Relaxed structures from a DFT study of the L12 Al3Sc(111) / 11.5 Cl atoms per nm² / L12 Al3Sc(111) junction

They can include metastable forms and reference structures, such as a clean host or a free molecule. Learned potentials proposed many of the starting structures, and made any amorphous part.

The stack (Al93Cl10Sc31), relaxed in r2SCAN under constraints:
134
Lattice="10.0101 0 0 -5.005 8.669 0 0 0 43" pbc="T T F"
Al 1.668 0 6.5
Sc 6.673 0 6.5
Al -0.834 1.445 6.5
Al 4.171 1.445 6.5
Sc 1.668 2.89 6.5
Al 6.673 2.89 6.5
Al -0.834 4.335 6.5
Al 4.171 4.335 6.5
Sc -3.337 5.779 6.5
Al 1.668 5.779 6.5
Al -0.834 7.224 6.5
Al 4.171 7.224 6.5
Sc 3.337 0 8.859
Al 8.342 0 8.859
Al 0.834 1.445 8.859
Al 5.839 1.445 8.859
Sc -1.668 2.89 8.859
Al 3.337 2.89 8.859
Al 0.834 4.335 8.859
Al 5.839 4.335 8.859
Al -1.668 5.779 8.859
Sc 3.337 5.779 8.859
Al -4.171 7.224 8.859
Al 0.834 7.224 8.859
Al 4.998 0 11.231
Al 2.509 1.434 11.229
Al 7.517 1.456 11.238
Al -0.012 2.887 11.229
Sc 5.005 2.882 11.227
Al 2.502 4.339 11.238
Al 7.51 4.318 11.229
Sc -0.01 5.776 11.23
Al 4.998 5.779 11.233
Al -2.5 7.24 11.229
Al 2.502 7.221 11.242
Sc -0.001 0.005 11.254
Sc 1.645 2.842 13.547
Sc -3.296 5.778 13.54
Sc 6.656 0.048 13.563
Al -0.816 4.319 13.635
Al 4.163 4.324 13.627
Al 1.667 5.777 13.629
Al -0.807 7.232 13.628
Al 4.15 7.216 13.65
Al 9.171 1.426 13.694
Al 4.169 1.461 13.652
Al 6.662 2.903 13.652
Al -3.361 8.659 13.661
Al 0.899 4.382 15.924
Al 5.743 4.352 15.905
Al -1.569 5.788 15.899
Al 5.775 7.175 15.896
Al 3.354 2.951 15.972
Al 3.309 5.772 16.013
Al 0.893 7.181 15.959
Al 3.368 8.6 16.027
Al 0.826 1.431 16.106
Al 5.784 1.53 16.055
Sc -1.703 8.639 16.137
Sc -1.666 2.94 16.211
Sc -4.388 8.363 18.577
Cl -1.694 3.341 18.744
Cl -1.792 8.431 18.744
Sc -1.571 5.793 18.754
Cl 5.905 5.902 18.952
Cl 0.872 5.979 19.202
Cl 8.322 0.002 19.469
Cl -4.003 8.555 21.18
Cl -1.622 5.843 21.32
Cl 0.958 3.276 21.437
Cl 3.357 5.806 21.532
Sc 0.822 5.781 21.748
Cl 1.062 8.364 21.847
Sc 3.686 8.236 21.996
Al 0.984 2.846 23.711
Sc 1.023 8.482 24.441
Al 8.611 1.342 24.467
Al 3.384 1.436 24.552
Al 5.9 2.799 24.579
Al 0.967 5.515 24.64
Al 6.019 5.591 24.567
Al -1.544 6.929 24.588
Al 3.575 7.037 24.648
Al -4.02 8.524 24.561
Al -1.471 4.134 24.657
Al 3.465 4.177 24.668
Al 0.183 1.288 26.859
Al 5.16 1.291 26.93
Al 2.664 2.74 26.927
Al 0.167 4.14 26.93
Al 0.155 7.05 26.939
Al 5.201 7.056 26.938
Al 2.697 8.51 26.916
Sc 7.651 2.679 27.021
Al 5.163 4.174 26.957
Al -2.33 5.592 26.955
Sc -2.298 8.511 27.001
Sc 2.65 5.657 27.051
Al 1.835 1.283 29.339
Al 6.833 1.268 29.346
Al -0.665 2.727 29.347
Al 6.843 4.185 29.339
Sc -0.652 5.62 29.349
Al -3.169 7.056 29.337
Al -0.655 8.507 29.343
Sc 4.34 8.514 29.326
Sc 4.345 2.723 29.354
Al 1.84 4.167 29.356
Al 4.355 5.62 29.351
Al 1.833 7.086 29.355
Al 3.507 1.284 31.719
Al 8.512 1.284 31.719
Sc 1.004 2.728 31.719
Al 6.01 2.728 31.719
Al -1.498 4.173 31.719
Al 3.507 4.173 31.719
Al 1.004 5.618 31.719
Sc 6.01 5.618 31.719
Al -1.498 7.063 31.719
Al 3.507 7.063 31.719
Al -4.001 8.508 31.719
Sc 1.004 8.508 31.719
Al 0.17 1.284 34.079
Al 5.175 1.284 34.079
Al 2.673 2.728 34.079
Sc 7.678 2.728 34.079
Al 0.17 4.173 34.079
Al 5.175 4.173 34.079
Al -2.332 5.618 34.079
Sc 2.673 5.618 34.079
Al 0.17 7.063 34.079
Al 5.175 7.063 34.079
Sc -2.332 8.508 34.079
Al 2.673 8.508 34.079

The stack (Al93Cl10Sc31), relaxed in r2SCAN under constraints:
134
Lattice="10.0101 0 0 -5.005 8.669 0 0 0 43" pbc="T T F"
Al 1.668 0 6.5
Sc 6.673 0 6.5
Al -0.834 1.445 6.5
Al 4.171 1.445 6.5
Sc 1.668 2.89 6.5
Al 6.673 2.89 6.5
Al -0.834 4.335 6.5
Al 4.171 4.335 6.5
Sc -3.337 5.779 6.5
Al 1.668 5.779 6.5
Al -0.834 7.224 6.5
Al 4.171 7.224 6.5
Sc 3.337 0 8.859
Al 8.342 0 8.859
Al 0.834 1.445 8.859
Al 5.839 1.445 8.859
Sc -1.668 2.89 8.859
Al 3.337 2.89 8.859
Al 0.834 4.335 8.859
Al 5.839 4.335 8.859
Al -1.668 5.779 8.859
Sc 3.337 5.779 8.859
Al -4.171 7.224 8.859
Al 0.834 7.224 8.859
Al 5.001 0.005 11.227
Al 2.511 1.434 11.236
Al 7.516 1.456 11.236
Al -0.003 2.885 11.227
Sc 5.004 2.893 11.238
Al -2.49 4.317 11.212
Al 2.502 4.332 11.24
Sc -0.002 5.78 11.237
Al 4.994 5.779 11.221
Al -2.49 7.242 11.212
Al 2.502 7.227 11.239
Sc 5.004 8.666 11.237
Sc -3.301 5.779 13.481
Sc 6.645 0.055 13.569
Sc 1.639 2.835 13.571
Al 6.678 2.912 13.633
Al -0.809 4.324 13.613
Al -0.809 7.235 13.614
Al -3.331 8.646 13.63
Al 9.169 1.419 13.656
Al 4.164 1.47 13.658
Al 4.17 4.324 13.671
Al 1.698 5.781 13.656
Al 4.171 7.235 13.669
Al -1.679 5.779 15.828
Al 0.968 4.433 15.948
Al 5.804 7.181 15.946
Al 0.842 1.279 16.003
Al 5.849 1.605 16.009
Al 3.374 2.945 16.007
Al 5.806 4.376 15.951
Al 0.965 7.132 15.955
Al 3.375 8.613 16.005
Al 3.413 5.78 16.088
Sc -1.581 2.947 16.168
Sc -1.585 8.611 16.171
Sc -0.72 5.786 18.436
Cl -1.137 3.269 18.602
Cl -1.206 8.285 18.613
Cl 1.215 5.827 19.979
Cl -2.127 5.753 20.513
Sc -0.201 5.737 22.079
Cl 0.232 3.325 22.461
Cl -0.469 8.152 22.651
Cl 8.578 0.545 22.958
Cl 1.952 6.098 23.335
Cl -2.048 5.25 23.727
Cl 5.88 2.354 23.832
Sc 8.406 2.767 24.146
Sc 1.561 8.459 24.133
Sc 5.454 2.457 26.418
Al -4.595 8.265 26.543
Al 2.82 1.005 26.594
Al 7.977 1 26.587
Al 0.364 2.505 26.568
Al 2.872 4.02 26.571
Al 0.412 5.393 26.588
Al 5.294 5.468 26.618
Al 2.874 6.863 26.617
Al -2.075 3.982 26.726
Al -2.164 6.857 26.715
Al 0.224 8.204 26.659
Al -0.478 1.062 28.914
Al 4.502 1.062 28.947
Al 7.034 2.497 28.948
Al 4.511 3.955 28.943
Al 2.027 5.415 28.941
Al 4.498 6.85 28.938
Al -0.464 3.956 28.958
Al -0.499 6.833 28.985
Al -3.001 8.29 28.969
Sc 2.041 2.518 29.059
Sc -3.014 5.37 29.084
Sc 1.983 8.32 29.086
Al 1.174 1.065 31.373
Al 6.174 1.078 31.384
Sc -1.328 2.506 31.351
Al 3.69 2.516 31.37
Al 6.175 3.939 31.38
Al 1.174 3.958 31.373
Al -1.321 5.398 31.384
Sc 3.685 5.399 31.366
Al 1.174 6.836 31.375
Al -3.831 6.859 31.375
Sc -1.322 8.299 31.372
Al 3.682 8.288 31.372
Al 2.843 1.067 33.744
Al 7.848 1.067 33.744
Al 0.341 2.512 33.744
Sc 5.346 2.512 33.744
Al -2.162 3.957 33.744
Al 2.843 3.957 33.744
Sc 0.341 5.401 33.744
Al 5.346 5.401 33.744
Al -2.162 6.846 33.744
Al 2.843 6.846 33.744
Sc -4.664 8.291 33.744
Al 0.341 8.291 33.744
Al -0.493 1.067 36.103
Al 4.512 1.067 36.103
Sc 2.009 2.512 36.103
Al 7.014 2.512 36.103
Al -0.493 3.957 36.103
Al 4.512 3.957 36.103
Sc -2.996 5.401 36.103
Al 2.009 5.401 36.103
Al -0.493 6.846 36.103
Al 4.512 6.846 36.103
Al -2.996 8.291 36.103
Sc 2.009 8.291 36.103

The stack (Al93Cl10Sc31), relaxed in r2SCAN under constraints:
134
Lattice="10.0101 0 0 -5.005 8.669 0 0 0 43" pbc="T T F"
Al 1.668 0 6.5
Sc 6.673 0 6.5
Al -0.834 1.445 6.5
Al 4.171 1.445 6.5
Sc 1.668 2.89 6.5
Al 6.673 2.89 6.5
Al -0.834 4.335 6.5
Al 4.171 4.335 6.5
Sc -3.337 5.779 6.5
Al 1.668 5.779 6.5
Al -0.834 7.224 6.5
Al 4.171 7.224 6.5
Sc 3.337 0 8.859
Al 8.342 0 8.859
Al 0.834 1.445 8.859
Al 5.839 1.445 8.859
Sc -1.668 2.89 8.859
Al 3.337 2.89 8.859
Al 0.834 4.335 8.859
Al 5.839 4.335 8.859
Al -1.668 5.779 8.859
Sc 3.337 5.779 8.859
Al -4.171 7.224 8.859
Al 0.834 7.224 8.859
Al 5.001 0.005 11.227
Al 2.51 1.435 11.236
Al 7.516 1.456 11.236
Al -0.003 2.886 11.227
Sc 5.004 2.893 11.239
Al -2.49 4.317 11.211
Al 2.501 4.333 11.24
Sc -0.003 5.78 11.237
Al 4.993 5.78 11.22
Al -2.49 7.243 11.211
Al 2.501 7.227 11.24
Sc 5.004 8.667 11.237
Sc -3.302 5.78 13.48
Sc 6.643 0.056 13.571
Sc 1.638 2.836 13.573
Al 6.678 2.913 13.634
Al -0.811 4.324 13.613
Al -0.81 7.236 13.613
Al -3.332 8.647 13.63
Al 9.168 1.42 13.656
Al 4.163 1.472 13.658
Al 4.17 4.325 13.672
Al 1.698 5.782 13.655
Al 4.17 7.236 13.67
Al -1.684 5.78 15.826
Al 0.969 4.437 15.946
Al 5.806 7.181 15.949
Al 0.842 1.278 16.002
Al 5.849 1.609 16.008
Al 3.374 2.948 16.007
Al 5.809 4.378 15.954
Al 0.966 7.131 15.953
Al 3.374 8.614 16.006
Al 3.416 5.782 16.089
Sc -1.581 2.947 16.169
Sc -1.584 8.614 16.167
Sc -0.745 5.792 18.437
Cl -1.109 3.265 18.6
Cl -1.181 8.302 18.607
Cl 1.126 5.843 20.048
Cl -2.24 5.761 20.445
Sc -0.379 5.794 22.095
Cl 0.052 3.395 22.549
Cl -0.685 8.213 22.629
Cl 8.329 0.646 22.976
Cl 1.746 6.194 23.382
Cl -2.29 5.332 23.681
Cl 5.617 2.446 23.834
Sc 1.31 8.558 24.15
Sc 8.15 2.865 24.16
Sc 5.172 2.565 26.418
Al 2.536 1.117 26.601
Al 7.697 1.11 26.602
Al 0.081 2.613 26.586
Al 2.587 4.126 26.581
Al 0.124 5.5 26.598
Al 5.01 5.576 26.624
Al 2.59 6.971 26.632
Al 5.131 8.373 26.551
Al -2.361 4.096 26.73
Al -2.449 6.965 26.721
Al -0.061 8.312 26.663
Al 9.246 1.17 28.926
Al 4.211 6.959 28.947
Al 4.216 1.172 28.953
Al 6.747 2.608 28.954
Al -0.753 4.066 28.967
Al 4.225 4.064 28.95
Al 1.739 5.524 28.951
Al -0.787 6.944 28.992
Al -3.288 8.4 28.977
Sc 1.754 2.627 29.071
Sc 6.709 5.481 29.095
Sc 1.696 8.43 29.096
Al 0.885 1.176 31.383
Al 5.885 1.188 31.392
Al 3.401 2.626 31.38
Sc 8.392 2.617 31.36
Al 5.885 4.05 31.389
Al 0.884 4.069 31.383
Al -1.611 5.509 31.394
Sc 3.395 5.509 31.375
Al 0.884 6.946 31.384
Al 5.89 6.969 31.384
Sc -1.611 8.41 31.38
Al 3.393 8.398 31.382
Al 2.552 1.178 33.753
Al 7.557 1.178 33.753
Al 0.049 2.622 33.753
Sc 5.054 2.622 33.753
Al 2.552 4.067 33.753
Al 7.557 4.067 33.753
Sc 0.049 5.512 33.753
Al 5.054 5.512 33.753
Al -2.453 6.957 33.753
Al 2.552 6.957 33.753
Al 0.049 8.402 33.753
Sc 5.054 8.402 33.753
Al 4.22 1.178 36.112
Al 9.225 1.178 36.112
Sc 1.718 2.622 36.112
Al 6.723 2.622 36.112
Al -0.785 4.067 36.112
Al 4.22 4.067 36.112
Al 1.718 5.512 36.112
Sc 6.723 5.512 36.112
Al -0.785 6.957 36.112
Al 4.22 6.957 36.112
Al -3.287 8.402 36.112
Sc 1.718 8.402 36.112

The stack (Al93Cl10Sc31), relaxed in r2SCAN under constraints:
134
Lattice="10.0101 0 0 -5.005 8.669 0 0 0 43" pbc="T T F"
Al 1.668 0 6.5
Sc 6.673 0 6.5
Al -0.834 1.445 6.5
Al 4.171 1.445 6.5
Sc 1.668 2.89 6.5
Al 6.673 2.89 6.5
Al -0.834 4.335 6.5
Al 4.171 4.335 6.5
Sc -3.337 5.779 6.5
Al 1.668 5.779 6.5
Al -0.834 7.224 6.5
Al 4.171 7.224 6.5
Sc 3.337 0 8.859
Al 8.342 0 8.859
Al 0.834 1.445 8.859
Al 5.839 1.445 8.859
Sc -1.668 2.89 8.859
Al 3.337 2.89 8.859
Al 0.834 4.335 8.859
Al 5.839 4.335 8.859
Al -1.668 5.779 8.859
Sc 3.337 5.779 8.859
Al -4.171 7.224 8.859
Al 0.834 7.224 8.859
Sc 0.003 0.006 11.217
Al 2.512 1.439 11.237
Al 7.514 1.448 11.233
Al 0.001 2.889 11.232
Sc 5.014 2.887 11.241
Al -2.492 4.322 11.21
Al 2.501 4.333 11.24
Al 4.995 5.781 11.216
Al -2.492 7.246 11.21
Al 2.498 7.227 11.244
Al -0.008 8.667 11.228
Sc -0.004 5.779 11.251
Sc -3.297 5.785 13.481
Sc 6.64 0.069 13.586
Al 4.122 1.445 13.612
Al 9.177 1.431 13.628
Sc 1.644 2.856 13.582
Al -0.815 4.338 13.646
Al 4.159 4.343 13.643
Al -0.822 7.232 13.629
Al 4.176 7.215 13.598
Al -3.364 8.657 13.632
Al 6.659 2.916 13.657
Al 1.684 5.785 13.669
Al 5.745 4.407 15.884
Al -1.753 5.742 15.925
Al 0.936 7.193 15.916
Al 5.781 7.193 15.921
Al 3.422 8.509 15.862
Al 5.72 1.575 16.023
Al 3.355 2.935 16.013
Al 3.337 5.732 16.047
Al 0.8 1.357 16.061
Sc 8.34 2.879 16.077
Al 0.875 4.363 16.071
Sc -1.646 8.603 16.137
Cl 7.024 1.773 17.963
Sc -0.367 6.164 18.329
Cl -1.308 8.371 18.689
Cl 1.535 5.602 19.792
Cl -1.682 4.786 19.879
Sc 0.027 4.971 21.745
Cl 0.457 2.571 22.124
Cl -0.376 7.355 22.349
Cl 3.684 8.486 22.557
Cl 2.119 5.344 23.055
Cl -1.975 4.461 23.174
Cl 5.989 1.601 23.442
Sc 8.53 2.03 23.753
Sc 1.695 7.732 23.788
Sc 5.557 1.745 26.025
Al 2.923 0.296 26.208
Al 8.088 0.295 26.203
Al 0.47 1.795 26.18
Al 2.968 3.31 26.189
Al 0.499 4.683 26.199
Al 5.395 4.754 26.224
Al 2.974 6.153 26.241
Al 5.523 7.549 26.155
Al 8.033 3.286 26.315
Al -2.058 6.143 26.321
Al 0.322 7.497 26.284
Al 9.637 0.351 28.525
Al 4.6 6.141 28.55
Al 4.605 0.357 28.561
Al 7.138 1.792 28.551
Al -0.365 3.247 28.561
Al 4.612 3.247 28.553
Al 2.126 4.707 28.554
Al -0.398 6.126 28.596
Al -2.897 7.58 28.579
Sc 2.143 1.809 28.673
Sc 7.097 4.662 28.697
Sc 2.086 7.615 28.701
Al 1.276 0.358 30.984
Al 6.276 0.371 30.994
Al 3.791 1.808 30.982
Sc 8.783 1.799 30.958
Al 6.276 3.232 30.99
Al 1.275 3.251 30.984
Al -1.22 4.69 30.994
Sc 3.786 4.692 30.977
Al 1.275 6.128 30.986
Al 6.281 6.15 30.986
Sc -1.221 7.591 30.982
Al 3.784 7.581 30.983
Al 2.944 0.359 33.353
Al 7.949 0.359 33.353
Al 0.441 1.804 33.353
Sc 5.446 1.804 33.353
Al 2.944 3.249 33.353
Al 7.949 3.249 33.353
Sc 0.441 4.694 33.353
Al 5.446 4.694 33.353
Al -2.061 6.138 33.353
Al 2.944 6.138 33.353
Al 0.441 7.583 33.353
Sc 5.446 7.583 33.353
Al 4.612 0.359 35.713
Al 9.617 0.359 35.713
Sc 2.11 1.804 35.713
Al 7.115 1.804 35.713
Al -0.393 3.249 35.713
Al 4.612 3.249 35.713
Al 2.11 4.694 35.713
Sc 7.115 4.694 35.713
Al -0.393 6.138 35.713
Al 4.612 6.138 35.713
Al -2.896 7.583 35.713
Sc 2.11 7.583 35.713

The stack (Al93Cl10Sc31), relaxed in r2SCAN under constraints:
134
Lattice="10.0101 0 0 -5.005 8.669 0 0 0 43" pbc="T T F"
Al 1.668 0 6.5
Sc 6.673 0 6.5
Al -0.834 1.445 6.5
Al 4.171 1.445 6.5
Sc 1.668 2.89 6.5
Al 6.673 2.89 6.5
Al -0.834 4.335 6.5
Al 4.171 4.335 6.5
Sc -3.337 5.779 6.5
Al 1.668 5.779 6.5
Al -0.834 7.224 6.5
Al 4.171 7.224 6.5
Sc 3.337 0 8.859
Al 8.342 0 8.859
Al 0.834 1.445 8.859
Al 5.839 1.445 8.859
Sc -1.668 2.89 8.859
Al 3.337 2.89 8.859
Al 0.834 4.335 8.859
Al 5.839 4.335 8.859
Al -1.668 5.779 8.859
Sc 3.337 5.779 8.859
Al -4.171 7.224 8.859
Al 0.834 7.224 8.859
Al 4.993 0.006 11.211
Sc 10.006 0.004 11.231
Al 2.508 1.433 11.244
Al 7.518 1.461 11.233
Al 0.003 2.886 11.229
Al -2.495 4.324 11.229
Al 2.508 4.335 11.249
Sc -0.004 5.777 11.218
Al 4.996 5.779 11.234
Al -2.501 7.231 11.224
Al 2.503 7.216 11.226
Sc 5.012 2.89 11.269
Sc 6.64 0.043 13.524
Sc 1.634 2.833 13.611
Al -0.813 4.299 13.594
Sc -3.306 5.756 13.56
Al 1.674 5.797 13.605
Al -0.812 7.246 13.574
Al 4.151 7.229 13.641
Al -3.344 8.632 13.616
Al 4.154 1.449 13.68
Al 9.14 1.426 13.661
Al 6.656 2.897 13.721
Al 4.125 4.348 13.665
Al -1.498 5.815 15.724
Al 0.976 4.433 15.938
Al 0.906 7.188 15.941
Al 5.703 7.172 15.907
Al 0.79 1.235 15.955
Al 5.809 1.479 16.049
Al 3.363 2.943 16.015
Al 5.713 4.4 16.047
Al 3.324 8.635 15.983
Al 3.339 5.8 16.058
Sc -1.643 2.967 16.219
Sc -1.673 8.586 16.161
Cl 0.112 3.424 18.217
Cl 6.954 4.311 18.181
Sc -0.777 5.862 18.382
Cl -1.891 8.041 18.665
Cl 1.442 6.674 19.135
Cl -0.875 5.493 21.094
Cl 3.971 6.741 21.112
Cl 7.888 2.392 21.156
Cl 2.149 3.86 21.235
Cl 0.782 0.958 21.579
Sc 1.583 6.2 21.669
Cl 0.909 8.603 21.879
Sc 8.53 0.207 22.227
Sc -0.084 3.289 22.246
Al 0.614 5.517 24.483
Sc 0.77 8.516 24.48
Al 3.279 1.405 24.643
Al 5.73 5.635 24.595
Al 3.246 7.024 24.59
Al -1.856 7.061 24.614
Al 8.306 1.46 24.711
Al 5.668 2.841 24.683
Al -1.83 4.226 24.667
Al 3.283 4.216 24.733
Al -4.362 8.457 24.692
Al 0.863 2.702 24.888
Al -0.15 1.302 27.034
Al 4.884 1.313 27.009
Al -0.176 4.216 26.987
Al 4.867 4.217 27.023
Al -2.65 5.656 26.979
Al -0.165 7.085 26.952
Al 4.868 7.071 26.988
Al 2.378 8.525 26.971
Sc 7.354 2.736 27.128
Al 2.427 2.783 27.075
Sc 2.316 5.669 27.077
Sc -2.627 8.573 27.077
Al 1.525 1.317 29.424
Al 6.526 1.303 29.427
Al -0.965 2.763 29.421
Sc 4.04 2.754 29.431
Al 1.526 4.201 29.416
Al 6.531 4.222 29.415
Al 4.028 5.65 29.41
Sc -0.97 5.655 29.392
Al -3.485 7.093 29.401
Al 1.517 7.106 29.408
Al -0.962 8.534 29.404
Sc 4.02 8.537 29.4
Al 3.194 1.316 31.787
Al 8.199 1.316 31.787
Sc 0.692 2.761 31.787
Al 5.697 2.761 31.787
Al -1.811 4.206 31.787
Al 3.194 4.206 31.787
Al 0.692 5.651 31.787
Sc 5.697 5.651 31.787
Al -1.811 7.096 31.787
Al 3.194 7.096 31.787
Al -4.313 8.541 31.787
Sc 0.692 8.541 31.787
Al -0.142 1.316 34.146
Al 4.863 1.316 34.146
Al 2.36 2.761 34.146
Sc 7.365 2.761 34.146
Al -0.142 4.206 34.146
Al 4.863 4.206 34.146
Al -2.645 5.651 34.146
Sc 2.36 5.651 34.146
Al -0.142 7.096 34.146
Al 4.863 7.096 34.146
Sc -2.645 8.541 34.146
Al 2.36 8.541 34.146

The stack (Al93Cl10Sc31), relaxed in r2SCAN under constraints:
134
Lattice="10.0101 0 0 -5.005 8.669 0 0 0 43" pbc="T T F"
Al 1.668 0 6.5
Sc 6.673 0 6.5
Al -0.834 1.445 6.5
Al 4.171 1.445 6.5
Sc 1.668 2.89 6.5
Al 6.673 2.89 6.5
Al -0.834 4.335 6.5
Al 4.171 4.335 6.5
Sc -3.337 5.779 6.5
Al 1.668 5.779 6.5
Al -0.834 7.224 6.5
Al 4.171 7.224 6.5
Sc 3.337 0 8.859
Al 8.342 0 8.859
Al 0.834 1.445 8.859
Al 5.839 1.445 8.859
Sc -1.668 2.89 8.859
Al 3.337 2.89 8.859
Al 0.834 4.335 8.859
Al 5.839 4.335 8.859
Al -1.668 5.779 8.859
Sc 3.337 5.779 8.859
Al -4.171 7.224 8.859
Al 0.834 7.224 8.859
Al 4.986 0.002 11.22
Sc 10.005 0.005 11.223
Al 2.511 1.426 11.227
Al 7.51 1.467 11.227
Al -0.008 2.889 11.215
Al 2.509 4.343 11.24
Al 7.509 4.326 11.235
Sc -0.008 5.781 11.225
Al 5.003 5.78 11.239
Al -2.506 7.228 11.236
Al 2.5 7.222 11.225
Sc 5.001 2.89 11.259
Sc 6.639 0.061 13.53
Sc 1.643 2.833 13.536
Al 9.165 1.422 13.627
Al -0.812 4.309 13.596
Sc -3.303 5.759 13.606
Al 1.674 5.789 13.604
Al -0.816 7.232 13.621
Al 4.139 7.218 13.61
Al -3.343 8.638 13.626
Al 4.152 1.456 13.69
Al 6.652 2.901 13.677
Al 4.146 4.335 13.678
Al -1.465 5.721 15.844
Al 0.956 4.408 15.874
Al 0.899 7.19 15.923
Al 5.657 7.21 15.861
Al 3.328 8.605 15.949
Al 0.802 1.305 15.965
Al 3.332 2.931 16.015
Al 3.294 5.788 16.014
Al 5.794 1.524 16.064
Sc -1.615 2.899 16.113
Al 5.759 4.403 16.191
Sc -1.7 8.577 16.186
Cl 5.93 4.924 18.53
Cl -1.168 3.064 18.585
Cl -2.141 7.995 18.637
Sc -1.627 5.534 18.684
Cl 0.699 6.101 19.248
Cl -1.732 5.242 21.308
Cl 3.139 6.426 21.279
Cl 6.892 2.144 21.413
Cl 1.288 3.49 21.422
Cl -0.185 0.667 21.621
Sc 0.781 5.836 21.842
Cl 0.023 8.225 21.957
Sc 2.594 8.574 22.345
Sc -0.989 2.976 22.362
Al -0.31 5.185 24.618
Sc -0.158 8.183 24.583
Al 2.342 1.067 24.746
Al 4.802 5.303 24.707
Al -2.784 6.736 24.727
Al 2.321 6.698 24.705
Al 7.368 1.119 24.839
Al 4.732 2.509 24.787
Al 2.345 3.888 24.842
Al 7.255 3.896 24.788
Al 4.719 8.128 24.805
Al -0.078 2.359 25.001
Al 3.948 0.987 27.114
Al 8.925 0.974 27.15
Al -1.106 3.888 27.104
Al 3.932 3.891 27.13
Al 6.426 5.331 27.092
Al 3.933 6.746 27.1
Al -1.098 6.759 27.064
Al 1.441 8.198 27.084
Sc 6.419 2.411 27.238
Al 1.492 2.457 27.184
Sc 1.384 5.342 27.195
Sc -3.562 8.247 27.192
Al 0.588 0.992 29.534
Al 5.588 0.977 29.536
Sc 3.103 2.429 29.539
Al 8.107 2.438 29.532
Al 0.588 3.875 29.527
Al 5.593 3.897 29.525
Sc -1.908 5.331 29.504
Al 3.091 5.324 29.522
Al 0.579 6.781 29.52
Al 5.588 6.768 29.512
Al -1.9 8.209 29.514
Sc 3.082 8.211 29.51
Al 2.254 0.992 31.895
Al 7.259 0.992 31.895
Sc -0.249 2.437 31.895
Al 4.756 2.437 31.895
Al 2.254 3.882 31.895
Al 7.259 3.882 31.895
Al -0.249 5.326 31.895
Sc 4.756 5.326 31.895
Al -2.751 6.771 31.895
Al 2.254 6.771 31.895
Sc -0.249 8.216 31.895
Al 4.756 8.216 31.895
Al 3.922 0.992 34.255
Al 8.927 0.992 34.255
Al 1.42 2.437 34.255
Sc 6.425 2.437 34.255
Al -1.083 3.882 34.255
Al 3.922 3.882 34.255
Sc 1.42 5.326 34.255
Al 6.425 5.326 34.255
Al -1.083 6.771 34.255
Al 3.922 6.771 34.255
Sc -3.585 8.216 34.255
Al 1.42 8.216 34.255
